Relaxed structures: Cmcm ZrSi(010) on R-3m Bi(0001)

6 cells of ZrSi(010) on 5 of Bi(0001), with [100] along [10-10]; the film is strained by +4.1% and +0.5% in the plane and −0.9% along its normal. The learned potential PET-MAD placed the film on the substrate, for up to three pairs of terminations. DFT then relaxed up to 6 Å on each side of the interface, with the rest of the substrate held and the rest of the film rigid, and the same atoms of each slab alone.

The interface (30 Bi, 36 Si and 36 Zr atoms), relaxed in r2SCAN+rVV10:
102
Lattice="0 7.8353 0 -11.3092 -3.9176 0 0 0 38.4" pbc="T T F"
Bi -6.792 -1.302 6.619
Bi -9.053 2.616 6.619
Bi -4.53 2.616 6.619
Bi -0.006 2.616 6.619
Bi -2.268 6.534 6.619
Bi -9.055 0.007 8.22
Bi -4.531 0.007 8.22
Bi -0.007 0.007 8.22
Bi -6.793 3.924 8.22
Bi -2.269 3.924 8.22
Bi -9.05 -2.613 10.767
Bi -6.788 1.305 10.767
Bi -2.265 1.305 10.767
Bi -4.527 5.223 10.767
Bi -0.003 5.223 10.767
Bi -6.769 -1.305 12.389
Bi -9.062 2.592 12.397
Bi -4.553 2.613 12.389
Bi -0.007 2.602 12.363
Bi -2.254 6.515 12.399
Bi -9.065 -0.04 14.641
Bi -2.243 3.876 14.641
Bi -4.58 -0.031 14.715
Bi -6.729 3.885 14.717
Bi -11.304 -3.901 14.872
Bi -0.003 5.151 16.233
Bi -6.845 1.267 16.284
Bi -4.469 5.182 16.288
Bi -9.013 -2.596 16.529
Bi -2.301 1.318 16.521
Si -5.665 -0.781 18.819
Si -9.432 -0.742 18.821
Si -9.415 3.116 18.798
Si -5.646 3.135 18.822
Si -1.879 3.174 18.818
Si -1.898 7.035 18.796
Zr -7.508 1.186 19.304
Zr -3.805 5.104 19.307
Zr 0 5.107 19.284
Zr -3.776 1.176 19.355
Zr -0.001 1.18 19.358
Zr -7.537 5.093 19.365
Zr -9.429 -0.808 21.519
Zr -5.659 -0.784 21.539
Zr -5.657 3.134 21.538
Zr -1.889 3.11 21.516
Zr -9.431 3.155 21.516
Zr -1.879 7.072 21.512
Si -7.548 1.177 22.075
Si -3.772 1.173 22.094
Si -0.003 1.176 22.091
Si -7.542 5.093 22.097
Si -3.766 5.096 22.074
Si -0.003 5.093 22.06
Si -9.427 -2.741 23.684
Si -9.427 1.177 23.684
Si -5.657 1.177 23.684
Si -1.887 1.177 23.684
Si -5.657 5.095 23.684
Si -1.887 5.095 23.684
Zr -7.542 -0.782 24.321
Zr -3.772 -0.782 24.321
Zr -7.542 3.136 24.321
Zr -3.772 3.136 24.321
Zr -0.002 3.136 24.321
Zr -0.002 7.054 24.321
Zr -9.427 -2.741 26.416
Zr -9.427 1.177 26.416
Zr -5.657 1.177 26.416
Zr -1.887 1.177 26.416
Zr -5.657 5.095 26.416
Zr -1.887 5.095 26.416
Si -7.542 -0.782 27.052
Si -3.772 -0.782 27.052
Si -7.542 3.136 27.052
Si -3.772 3.136 27.052
Si -0.003 3.136 27.052
Si -0.003 7.053 27.052
Si -9.427 -0.781 28.623
Si -5.658 -0.781 28.623
Si -9.427 3.137 28.623
Si -5.658 3.137 28.623
Si -1.888 3.137 28.623
Si -1.888 7.055 28.623
Zr -7.542 1.177 29.18
Zr -3.772 1.177 29.18
Zr -0.002 1.177 29.18
Zr -7.542 5.094 29.18
Zr -3.772 5.094 29.18
Zr -0.002 5.094 29.18
Zr -9.428 -0.784 31.387
Zr -5.658 -0.784 31.387
Zr -9.428 3.133 31.387
Zr -5.658 3.133 31.387
Zr -1.889 3.133 31.387
Zr -1.889 7.051 31.387
Si -7.543 1.174 31.858
Si -3.773 1.174 31.858
Si -0.004 1.174 31.858
Si -7.543 5.092 31.858
Si -3.773 5.092 31.858
Si -0.004 5.092 31.858

The strained slab of Cmcm ZrSi(010) alone (36 Si and 36 Zr atoms), relaxed in r2SCAN+rVV10:
72
Lattice="0 7.8353 0 -11.3092 -3.9176 0 0 0 26.88" pbc="T T F"
Si -9.426 -0.783 6.902
Si -5.657 -0.784 6.902
Si -9.426 3.134 6.902
Si -5.657 3.134 6.902
Si -1.887 3.134 6.902
Si -1.887 7.052 6.902
Zr -7.541 1.176 7.393
Zr -3.772 1.176 7.392
Zr -0.002 1.175 7.393
Zr -7.541 5.093 7.393
Zr -3.771 5.093 7.393
Zr -0.002 5.093 7.392
Zr -9.425 -0.783 9.606
Zr -5.656 -0.783 9.606
Zr -9.425 3.135 9.606
Zr -5.656 3.135 9.606
Zr -1.886 3.135 9.606
Zr -1.886 7.053 9.606
Si -7.54 1.176 10.16
Si -3.771 1.176 10.16
Si -0.001 1.176 10.16
Si -7.54 5.094 10.16
Si -3.771 5.094 10.16
Si -0.001 5.094 10.16
Si -9.425 -2.741 11.756
Si -9.425 1.176 11.756
Si -5.656 1.177 11.756
Si -1.886 1.176 11.756
Si -5.656 5.094 11.756
Si -1.886 5.094 11.756
Zr -7.54 -0.782 12.393
Zr -3.771 -0.782 12.393
Zr -7.54 3.135 12.393
Zr -3.771 3.135 12.393
Zr -0.001 3.135 12.393
Zr -0.001 7.053 12.393
Zr -9.426 -2.741 14.489
Zr -9.426 1.176 14.489
Zr -5.656 1.176 14.489
Zr -1.886 1.176 14.489
Zr -5.656 5.094 14.489
Zr -1.886 5.094 14.489
Si -7.541 -0.782 15.125
Si -3.771 -0.782 15.125
Si -7.541 3.135 15.125
Si -3.771 3.135 15.125
Si -0.001 3.135 15.125
Si -0.001 7.053 15.125
Si -9.426 -0.781 16.696
Si -5.657 -0.781 16.696
Si -9.426 3.137 16.696
Si -5.657 3.137 16.696
Si -1.887 3.137 16.696
Si -1.887 7.054 16.696
Zr -7.541 1.176 17.253
Zr -3.771 1.176 17.253
Zr -0.001 1.176 17.253
Zr -7.541 5.094 17.253
Zr -3.771 5.094 17.253
Zr -0.001 5.094 17.253
Zr -9.427 -0.785 19.46
Zr -5.657 -0.785 19.46
Zr -9.427 3.133 19.46
Zr -5.657 3.133 19.46
Zr -1.887 3.133 19.46
Zr -1.887 7.05 19.46
Si -7.542 1.173 19.931
Si -3.772 1.173 19.931
Si -0.002 1.173 19.931
Si -7.542 5.091 19.931
Si -3.772 5.091 19.931
Si -0.002 5.091 19.931
